Relaxed structures from a DFT study of a (110) superlattice of rutile TiO2 and HfO2; 3 and 1 cation planes in turn, stress-free

They can include metastable forms, forms that only their symmetry keeps from distorting, and reference structures, such as a clean host or a free molecule. Many lattices were held, and may come from another functional. Learned potentials proposed many of the starting structures, and made any amorphous part.

A crystal, started in the rutile structure (HfTi3O8), loosely relaxed in PBEsol with the lattice free:
{"group": "Pmc2_1", "cell": {"a": 13.115, "b": 6.626, "c": 6.089}, "sites": [["Hf", "2a", 0, 0.0094, 0.4896], ["Hf", "2a", 0, 0.4999, 0.2438], ["O", "2a", 0, 0.1973, 0.7471], ["O", "2a", 0, 0.1973, 0.2317], ["O", "2b", 0.5, 0.1975, 0.24], ["O", "2b", 0.5, 0.1975, 0.7414], ["O", "4c", 0.1057, 0.4947, 0.4923], ["O", "4c", 0.1599, 0.0035, 0.4891], ["O", "4c", 0.2549, 0.3014, 0.2373], ["O", "4c", 0.255, 0.3034, 0.7434], ["O", "4c", 0.3514, 0.0008, 0.49], ["O", "4c", 0.4038, 0.4989, 0.4906], ["Ti", "2b", 0.5, 0.0002, 0.5276], ["Ti", "2b", 0.5, 0.5, 0.2658], ["Ti", "4c", 0.2543, 0.4972, 0.026], ["Ti", "4c", 0.256, 0.0033, 0.7621]]}

A crystal, started in the rutile structure (4 Hf, 32 O and 12 Ti atoms), loosely relaxed in PBEsol with the lattice free:
48
Lattice="0.0179 -0.0174 6.0564 4.7345 -4.7402 0.0271 9.238 9.2493 0.0007" pbc="T T T"
Ti 4.789 -0.152 0.106
Ti 4.684 4.495 0.108
O 3.909 -3.782 1.517
Ti 2.296 -2.169 1.527
O 5.601 -0.959 1.543
O 1.002 -0.867 1.539
O 8.396 0.756 1.499
O 3.779 0.874 1.491
Ti 7.093 2.062 1.52
Ti 2.484 2.174 1.506
O 10.275 3.647 1.519
O 5.503 3.679 1.529
O 8.366 5.497 1.526
Hf 6.957 6.946 1.509
Ti 4.723 -4.588 2.959
O 3.316 -1.427 3.04
O 10.707 1.223 3.05
O 6.096 1.308 3.033
O 1.47 1.423 3.02
O 7.863 3.058 3.032
O 3.237 3.173 3.02
Hf 9.321 4.564 3.037
O 10.783 6.075 3.041
O 7.947 7.916 3.023
Ti 4.798 -0.16 3.135
Ti 4.693 4.486 3.136
O 3.918 -3.79 4.546
O 8.405 0.748 4.527
O 3.788 0.865 4.519
Ti 7.102 2.053 4.548
Ti 2.493 2.166 4.534
O 10.284 3.639 4.547
Hf 6.966 6.937 4.537
Ti 2.305 -2.178 4.556
O 5.61 -0.968 4.571
O 1.011 -0.875 4.567
O 5.512 3.67 4.557
O 8.375 5.488 4.554
Ti 4.732 -4.597 5.988
O 1.479 1.414 6.048
O 3.246 3.164 6.049
O 3.325 -1.436 6.068
O 10.716 1.214 6.078
O 6.105 1.299 6.061
O 7.872 3.05 6.061
Hf 9.33 4.555 6.065
O 10.792 6.066 6.07
O 7.955 7.907 6.051

A crystal, started in the rutile structure (HfTi3O8), relaxed in PBEsol with the lattice free:
{"group": "Pm", "cell": {"a": 3.027, "b": 13.069, "c": 6.705, "beta": 90.38}, "sites": [["Hf", "1a", 0.5015, 0, 0.0018], ["Hf", "1a", 0.9983, 0, 0.5018], ["O", "1a", 0.4958, 0, 0.3033], ["O", "1a", 0.5007, 0, 0.7], ["O", "1b", 0.4951, 0.5, 0.6913], ["O", "1b", 0.5048, 0.5, 0.3066], ["O", "2c", 0.0007, 0.1062, 0.0012], ["O", "2c", 0.0007, 0.4049, 0.0045], ["O", "2c", 0.4912, 0.2554, 0.1968], ["O", "2c", 0.5042, 0.2559, 0.8116], ["O", "2c", 0.9973, 0.1606, 0.4979], ["O", "2c", 0.9976, 0.3509, 0.4988], ["Ti", "1b", 0.5016, 0.5, 0.034], ["Ti", "1b", 0.9775, 0.5, 0.523], ["Ti", "2c", 0.0283, 0.2557, 0.9813], ["Ti", "2c", 0.4973, 0.2558, 0.4705]]}

A crystal, started in the rutile structure (HfTi3O8), relaxed in r2SCAN+rVV10 with the lattice free:
{"group": "Pm", "cell": {"a": 3.035, "b": 13.06, "c": 6.671, "beta": 90.24}, "sites": [["Hf", "1a", 0.501, 0, 0.0018], ["Hf", "1a", 0.9987, 0, 0.5018], ["O", "1a", 0.4971, 0, 0.3035], ["O", "1a", 0.5001, 0, 0.6997], ["O", "1b", 0.4971, 0.5, 0.6931], ["O", "1b", 0.5023, 0.5, 0.3069], ["O", "2c", 0.0004, 0.1061, 0.001], ["O", "2c", 0.0005, 0.4047, 0.0043], ["O", "2c", 0.4942, 0.2552, 0.1964], ["O", "2c", 0.5027, 0.2557, 0.8098], ["O", "2c", 0.998, 0.1604, 0.4981], ["O", "2c", 0.9982, 0.351, 0.4989], ["Ti", "1b", 0.501, 0.5, 0.0318], ["Ti", "1b", 0.9856, 0.5, 0.5227], ["Ti", "2c", 0.0218, 0.2555, 0.9818], ["Ti", "2c", 0.4979, 0.2557, 0.4728]]}

A crystal, started in the rutile structure (HfTi3O8), relaxed in LDA with the lattice free:
{"group": "Pm", "cell": {"a": 3.005, "b": 12.975, "c": 6.616, "beta": 90.27}, "sites": [["Hf", "1a", 0.5006, 0, 0.0016], ["Hf", "1a", 0.9984, 0, 0.5016], ["O", "1a", 0.4965, 0, 0.303], ["O", "1a", 0.5001, 0, 0.6999], ["O", "1b", 0.4963, 0.5, 0.6947], ["O", "1b", 0.502, 0.5, 0.3076], ["O", "2c", 0.494, 0.2556, 0.1958], ["O", "2c", 0.5032, 0.256, 0.8081], ["O", "2c", 0.9982, 0.1605, 0.4981], ["O", "2c", 0.9985, 0.3511, 0.4992], ["O", "2c", 0.9996, 0.4048, 0.0041], ["O", "2c", 0.9999, 0.1066, 0.001], ["Ti", "1b", 0.5003, 0.5, 0.0298], ["Ti", "1b", 0.9832, 0.5, 0.5216], ["Ti", "2c", 0.0239, 0.2558, 0.9826], ["Ti", "2c", 0.499, 0.2559, 0.4749]]}
